Relaxed structures from a DFT study of interstitial H near the interface of amorphous Al2O3 on amorphous InGa3Zn2O8

They can include metastable forms and reference structures, such as a clean host or a free molecule. Learned potentials proposed many of the starting structures, and made any amorphous part.

A periodic cell (Al104Ga60HIn20O316Zn40, charge -1), relaxed in HSE06:
541
Lattice="11 11 0 -11 11 0 0 0 25.3497" pbc="T T T"
Ga -2.634 3.937 0.212
O -3.139 9.356 0.22
O 7.864 9.361 0.232
Ga -2.619 14.931 0.218
O 0.287 9.895 0.264
O 0.28 20.908 0.282
In 2.53 3.914 0.41
In 2.529 14.875 0.387
O -5.391 7.174 0.691
O 5.619 7.202 0.73
Zn -3.462 11.307 0.682
Zn 7.526 11.3 0.688
Zn -7.407 11.702 0.671
Zn 3.602 11.663 0.668
Ga -1.414 9.083 0.91
Ga 5.537 16.217 0.928
Ga 3.442 18.314 0.947
Ga -1.416 20.084 0.926
Ga 3.456 7.348 0.989
Ga -5.455 16.249 0.953
O -2.045 5.488 1.132
O 3.689 5.478 1.129
O 3.683 16.448 1.099
O -2.043 16.483 1.149
In -0.018 6.195 1.226
O 1.52 7.718 1.175
O -5.216 14.196 1.197
O 5.792 14.169 1.183
In -0.015 17.187 1.24
O 1.519 18.715 1.168
O -2.035 2.858 1.595
O -2 13.852 1.588
O 0.338 1.006 1.738
Zn -0.086 2.889 1.65
O -7.721 10.133 1.726
O 3.292 10.104 1.744
O 0.351 11.981 1.734
O -8.036 13.317 1.673
O 2.981 13.29 1.663
Zn -0.056 13.868 1.652
Zn -9.557 9.686 1.886
Zn 1.44 9.706 1.88
O -2.009 10.545 2.111
O 8.982 10.539 2.148
O 6.276 11.334 2.187
O -4.714 11.366 2.178
O 0.742 4.485 2.326
O -1.12 7.801 2.318
O 0.745 15.471 2.337
O -1.121 18.8 2.325
Ga -4.945 13.11 2.61
Ga 6.044 13.081 2.603
O -7.064 7.808 2.704
O -5.005 5.492 2.755
Zn -2.684 6.402 2.758
O 3.94 7.814 2.772
O -5.008 16.518 2.793
Zn -2.694 17.409 2.766
O -3.745 7.994 3.05
O 7.258 7.99 3.129
Ga -0.719 11.383 3.136
Ga 10.297 11.38 3.131
Ga -5.38 7.278 3.249
Zn -2.34 3.65 3.282
Zn -2.287 14.677 3.265
Ga 5.621 7.287 3.356
Ga -7.148 9.89 3.427
In -3.707 10 3.427
Ga 2.834 13.005 3.445
Ga 3.861 9.853 3.458
In 7.293 10 3.471
Ga -8.174 13.025 3.455
O 0.382 9.845 3.591
O 0.383 20.84 3.593
O -6.346 13.55 3.848
O 4.658 13.529 3.847
O 0.947 6.737 3.881
Ga -0.282 8.089 3.948
O 7.276 13.404 3.941
O -3.703 13.471 3.915
Zn -6.227 15.589 3.914
Zn 4.788 15.567 3.896
O 0.949 17.721 3.86
Ga -0.282 19.078 3.957
Ga 1.254 4.824 4.062
O 2.89 11.344 4.131
O -8.126 11.36 4.131
Ga 1.263 15.812 4.07
Zn 2.81 18.121 4.222
O -1.006 1.813 4.293
O -2.322 5.223 4.295
Zn 2.8 7.129 4.304
O -5.572 9.731 4.335
O -0.985 12.849 4.278
O -2.296 16.239 4.302
O 5.43 9.713 4.39
O 1.748 2.954 4.57
O 3.087 5.206 4.644
O 1.774 13.95 4.562
O 3.109 16.206 4.645
O -2.358 10.683 4.878
O -8.037 8.898 4.951
O 2.969 8.901 5.032
O 8.619 10.637 4.972
O -5.84 7.185 5.079
Zn -9.379 10.319 5.119
Zn 1.621 10.331 5.117
O 5.146 7.177 5.186
Ga -2.697 12.523 5.187
Ga 8.301 12.481 5.225
O -0.973 8.025 5.62
Ga 5.486 13.425 5.552
Ga -5.536 13.457 5.554
O 5.903 15.233 5.604
O -5.106 15.259 5.626
O -0.939 19.012 5.636
O 0.495 4.705 5.79
O 0.529 15.698 5.811
Zn -0.328 2.924 5.854
Ga -6.378 8.809 5.889
Zn -0.307 13.913 5.878
Ga 4.623 8.81 5.986
O -4.377 12.131 6.032
O 6.636 12.119 6.12
In -3.205 4.965 6.199
In -3.196 15.959 6.194
Zn 4.798 16.861 6.375
O -2.264 2.837 6.499
In 2.413 3.863 6.504
Zn 4.788 5.835 6.487
O -2.267 13.866 6.479
In 2.454 14.843 6.494
Zn -0.265 6.337 6.582
In -1.876 9.587 6.647
Zn -0.246 17.326 6.605
In 9.09 9.515 6.719
O 0.621 10.299 6.705
O -6.966 13.436 6.727
O 4.055 13.415 6.731
O 0.66 21.26 6.736
O -6.475 10.411 6.898
O 4.552 10.391 7.003
O -3.893 9.168 7.167
O 7.083 9.123 7.264
Ga -4.707 10.799 7.291
O 0.927 2.5 7.442
Ga 6.319 10.781 7.401
O 0.991 13.49 7.428
O -1.826 5.717 7.453
O 1.277 7.083 7.497
O -1.845 16.754 7.452
O 1.326 18.031 7.54
O -4.69 5.996 7.61
O 3.531 5.087 7.733
O -6.782 8 7.664
O 3.651 16.057 7.707
O -4.715 16.936 7.727
O 4.223 7.997 7.82
Ga 0.864 8.78 7.81
Zn -9.538 11.646 7.756
Zn 1.522 11.616 7.782
Ga 0.876 19.734 7.84
O -2.068 11.28 7.929
O 8.843 11.235 8.084
Ga -6.558 12.88 8.422
Ga 4.452 12.908 8.445
O -0.888 8.961 8.528
Ga -7.154 9.734 8.55
In -2.895 13.193 8.492
In 8.029 13.211 8.488
O -0.888 19.802 8.455
O -4.862 12.124 8.633
Zn 2.818 6.663 8.73
In -4.812 7.798 8.707
Ga 3.877 9.745 8.683
O 6.125 12.145 8.7
Zn 2.918 17.678 8.684
In 6.156 7.761 8.845
O -7.859 11.676 8.819
O 3.182 11.707 8.889
Ga 5.43 15.819 8.912
O -3.888 3.995 9.039
O -8.914 9.398 9.021
O 2.06 9.494 8.953
Ga -5.49 15.773 9.06
Ga 0.35 2.747 9.221
Zn -2.246 5.167 9.238
Ga 0.415 13.774 9.209
O -3.836 14.935 9.156
Zn -2.186 16.134 9.235
O -1.366 3.231 9.541
O -5.551 9.633 9.5
O -1.289 14.286 9.459
O 0.262 0.862 9.65
O 5.497 9.673 9.649
Ga -1.274 10.871 9.62
O 0.351 11.875 9.615
O -6.535 14.24 9.645
O 4.499 14.283 9.654
Ga 9.579 10.979 9.799
O 1.656 14.986 9.835
O 1.571 3.96 9.859
O -6.159 6.295 9.908
O -3.213 7.317 9.931
Ga -1.512 18.894 9.92
Ga -1.491 7.931 9.957
O -3.202 18.213 9.986
O 4.866 6.207 10.061
O -0.923 6.249 10.328
Zn -9.031 11.019 10.346
O -0.846 17.256 10.348
Zn -4.705 11.122 10.441
Zn 1.984 11.063 10.393
O -2.556 12.025 10.371
O 8.197 12.053 10.547
O 2.063 6.894 10.632
Zn 6.29 11.241 10.581
Ga 3.039 3.325 10.818
Ga 3.101 14.347 10.84
O 2.272 17.911 10.765
O -1.221 20.488 10.946
O -1.17 9.491 10.995
In 0.695 5.402 11.227
In 0.791 16.415 11.207
O 2.996 9.789 11.375
O -8.025 9.868 11.495
O -8.66 12.725 11.47
O 2.45 12.768 11.545
In -1.857 13.543 11.635
In -1.901 2.687 11.666
Zn -3.314 6.407 11.745
Ga 4.27 17.459 11.692
Zn -3.143 17.233 11.814
Ga 4.451 6.213 11.89
Ga 2.211 8.252 11.896
O -0.002 14.504 11.952
O 3.522 15.694 12.04
Ga 2.175 19.343 12.016
O -0.05 3.575 12.102
O 3.582 4.522 12.1
O -2.865 4.553 12.121
O 5.318 12.031 12.076
O -2.786 15.363 12.18
O -5.062 7.109 12.317
O 6.094 6.8 12.483
Zn 3.72 11.098 12.588
O -0.816 1.125 12.739
Ga -4.562 11.863 12.676
Ga 0.951 1.596 12.758
Ga -1.15 9.147 12.849
Zn -7.56 11.23 12.754
Ga 1.104 12.556 12.848
Ga -1.172 20.103 12.787
O -2.626 8 12.931
O -0.691 12.128 12.887
O -2.524 18.862 12.893
O 3.498 7.436 12.97
O 0.62 8.351 12.995
O 0.564 19.269 13.008
O 3.437 18.489 13.073
O -6.287 12.53 13.238
O 0.655 5.681 13.315
O 0.495 16.599 13.314
Ga 6.159 12.91 13.415
Ga -4.369 8.365 13.525
O 1.998 11.082 13.539
O -3.145 12.925 13.507
Ga 6.742 8.196 13.566
O -9.34 11.049 13.568
O 7.994 13.179 13.594
Zn -6.812 14.482 13.647
O 5.968 14.718 13.679
Al -0.014 14.978 13.68
Al -3.196 4.152 13.815
O 6.521 9.994 13.765
Zn 4.108 15.222 13.78
Al 0.163 4.1 13.896
O -4.53 10.261 13.873
Al -3.221 14.953 13.859
O 1.397 2.806 14.013
O -5.002 15.041 13.998
O 1.269 13.854 14.106
Al 0.714 7.102 14.296
O 9.695 10.073 14.328
Al 0.6 18.002 14.312
O -1.324 10.064 14.439
Ga 9.408 11.996 14.52
H -5.947 12.49 14.542
O -1.495 4.077 14.577
Ga -1.579 11.996 14.611
O -1.501 14.749 14.59
O -3.527 5.676 14.763
Al 3.762 7.455 14.822
O -3.322 16.588 14.821
O 4.11 5.677 14.939
Al -7.345 7.521 14.894
O 5.789 7.488 15.071
O -5.228 7.698 15.078
O -7.739 9.347 15.111
O 3.39 9.287 15.085
O 5.523 12.364 15.109
Al -5.13 16.471 15.115
O 4.197 16.756 15.06
Al -9.133 10.503 15.198
Al 2.039 10.476 15.167
O 2.078 6.871 15.318
O -0.698 7.326 15.297
Al 6.479 10.818 15.294
O 2.019 17.752 15.274
O -0.748 18.306 15.363
Al -4.526 11.005 15.504
O -5.535 12.463 15.522
O 3.314 14.454 15.492
O 3.289 3.402 15.581
Al -5.126 5.844 15.624
Al -2.248 6.537 15.725
O -0.474 1.941 15.804
Al 1.525 2.538 15.806
O 0.825 4.314 15.814
Al 2.58 5.145 15.788
Al -1.113 20.039 15.786
Al -1.047 9.035 15.931
O 8.071 11.393 15.862
Al 1.443 13.503 15.877
Al 2.535 16.115 15.904
Al -2.333 17.561 15.947
O 0.687 9.676 16.035
O -2.896 11.422 15.999
O 2.334 11.973 16.046
O -0.424 12.864 15.992
O -2.725 8.265 16.104
O 8.236 8.366 16.066
O -8.722 11.954 16.09
O 0.559 20.699 16.121
Al 4.817 13.721 16.151
O 0.861 15.266 16.154
Al -1.171 3.583 16.353
Al -6.232 13.872 16.418
Al -1.131 14.551 16.437
O -5.289 9.83 16.536
O 5.751 9.78 16.484
O 5.853 15.159 16.46
O -5.2 15.284 16.62
Al 6.546 8.148 16.727
Al -4.399 8.267 16.74
Al -6.97 9.415 16.727
Al 4.093 9.357 16.723
O -2.863 2.878 16.938
O -1.993 5.209 16.905
O -6.968 7.687 16.952
O 4.163 7.659 17.041
O -2.874 13.933 16.99
O -1.847 16.166 16.979
O -4.292 6.428 17.163
O -3.94 17.436 17.189
Al -3.635 4.425 17.348
Al 8.047 12.21 17.443
Al -3.612 15.543 17.361
O 2.633 5.311 17.56
O 2.939 10.206 17.624
Al -2.961 12.291 17.557
O 2.703 16.316 17.637
O -8.105 10.209 17.695
O 4.407 12.968 17.651
O 1.573 2.603 17.773
Al 1.188 9.628 17.768
O 1.646 13.526 17.825
Al 2.781 12.037 17.912
O -6.725 13.074 17.863
Al 1.119 20.628 17.853
Al -8.297 12.04 17.977
Al 2.95 6.972 18.114
O -0.728 9.131 18.116
O -0.64 3.5 18.173
O 1.488 7.964 18.221
Al 2.935 17.99 18.153
O 1.481 18.955 18.248
Al 1.283 4.368 18.327
O 6.624 11.62 18.309
O -4.426 11.659 18.338
O -0.587 14.455 18.265
Al 1.251 15.343 18.258
O -0.671 20.137 18.342
O -4.099 8.573 18.47
O 6.898 8.561 18.458
O -1.567 11.848 18.547
O 9.434 11.841 18.483
Al -0.018 1.853 18.559
O 0.197 5.745 18.577
O 0.965 11.192 18.612
O -10.035 11.27 18.618
Al 0.025 12.801 18.564
O 0.234 16.741 18.668
Al -1.462 5.081 18.935
Al -3.67 6.869 18.913
Al -0.16 7.453 18.94
Al -1.429 16.057 18.98
Al -3.612 17.896 18.951
Al -0.152 18.453 19.022
O -3.417 4.807 19.061
O -1.924 6.887 19.059
O -3.379 15.782 19.117
O -1.886 17.873 19.143
Al 5.239 12.569 19.196
Al -5.829 12.569 19.313
Al -4.548 10.108 19.406
Al 6.466 10.078 19.365
Al -1.448 10.262 19.356
Al 9.539 10.302 19.413
O 3.512 11.938 19.649
O 3.553 6.806 19.75
O -6.195 9.383 19.673
O 4.818 9.375 19.667
O -7.567 11.888 19.767
O 3.583 17.82 19.772
O 1.989 15.245 20.043
O 1.98 4.273 20.057
O -4.929 6.465 20.098
O 6.068 6.467 20.075
O 6.067 13.93 20.114
O -2.949 10.075 20.225
O 8.029 10.078 20.239
O -4.966 13.941 20.173
O 0.546 1.956 20.268
O 0.577 12.884 20.282
Al 1.068 11.142 20.494
Al -9.938 11.205 20.503
Al -4.73 15.73 20.503
Al 6.241 15.718 20.511
Al -5.99 7.849 20.634
Al 5.003 7.842 20.622
O -8.903 9.721 20.591
O 2.202 9.751 20.605
O 5.821 11.491 20.615
O -1.14 4.725 20.662
O 0.273 7.51 20.661
Al -7.224 10.384 20.724
Al 3.873 10.489 20.669
O -5.146 11.496 20.659
O -1.119 15.695 20.714
O 0.257 18.5 20.745
Al 3.037 5.52 20.809
O -0.477 10.321 20.794
Al 3.037 16.493 20.781
O -0.517 21.455 20.85
Al 1.409 3.073 21.247
Al 1.421 14.049 21.222
O 4.461 4.644 21.401
O 4.466 15.602 21.373
Al 0.124 5.846 21.514
Al 1.819 8.151 21.525
Al 6.67 12.842 21.461
Al -4.329 12.861 21.497
Al 0.153 16.811 21.548
O -4.668 8.609 21.629
O 6.329 8.578 21.642
Al 1.788 19.148 21.552
O 1.879 6.258 21.909
O 3.681 8.173 21.877
O -7.327 8.283 21.864
Al -3.302 9.588 21.894
Al 7.694 9.562 21.899
O 1.925 17.262 21.911
O -3.726 4.885 22.023
O -2.657 13.359 21.99
O 8.343 13.353 21.974
O -3.724 15.899 22.04
Al -2.035 4.231 22.14
O 2.787 13.432 22.236
Al -2.05 15.221 22.157
O -9.876 11.435 22.293
O 1.099 11.38 22.295
O -8.22 13.497 22.268
O 0.487 4.006 22.386
O 0.565 15.004 22.4
O -7.003 10.942 22.494
O 4.012 10.929 22.475
Al -0.285 10.17 22.602
Al 4.224 14.384 22.637
Al -0.282 21.209 22.619
O -1.818 9.062 22.725
Al -6.767 14.432 22.666
O -1.811 20.06 22.727
O -1.134 6.048 22.755
O 5.716 13.454 22.831
O -1.099 17.024 22.806
O -3.789 11.1 22.878
O 7.203 11.091 22.857
O -5.286 13.48 22.862
O 0.901 8.813 23.034
Al 2.575 11.817 23.037
Al -8.412 11.869 23.054
O 0.901 19.852 23.055
Al -4.354 5.781 23.424
O -5.916 6.431 23.384
Al -4.34 16.781 23.45
O 5.09 6.401 23.476
Al -1.673 7.48 23.543
Al 4.302 7.922 23.476
Al -6.706 7.951 23.457
Al -5.529 10.823 23.513
Al 5.474 10.807 23.507
Al -2.468 12.367 23.471
Al 8.522 12.354 23.452
Al -1.658 18.477 23.547
O -1.678 3.795 23.938
O -0.969 11.481 23.884
O 10.03 11.489 23.885
O -1.66 14.762 23.94
O -3.343 7.113 24.028
O -3.33 18.119 24.04
Al 0.088 3.985 24.061
Al 0.102 14.983 24.058
O -5.543 9.166 24.15
O 5.462 9.155 24.15
O -6.887 14.504 24.427
O 4.115 14.482 24.399
O 2.974 8.037 24.636
O 2.962 19.024 24.614
O -8.844 11.587 24.702
O 2.166 11.558 24.694
Al 5.77 13.586 24.749
O -4.311 4.591 24.812
Al 1.141 8.39 24.775
Al -5.232 13.605 24.77
O -4.289 15.599 24.838
Al 1.128 19.401 24.783
O -5.825 11.877 24.897
O 5.182 11.859 24.891
O -3.414 12.921 24.87
O 7.587 12.91 24.857
O 0.977 5.164 25.001
O -0.656 7.707 24.984
Al -4.351 8.193 25.046
O 0.978 16.155 25.018
O -0.654 18.715 24.996
O 0.552 2.612 25.068
Al 6.653 8.194 25.057
O 0.582 13.601 25.06
Al 0.446 0.769 25.225
Al 0.451 11.754 25.212
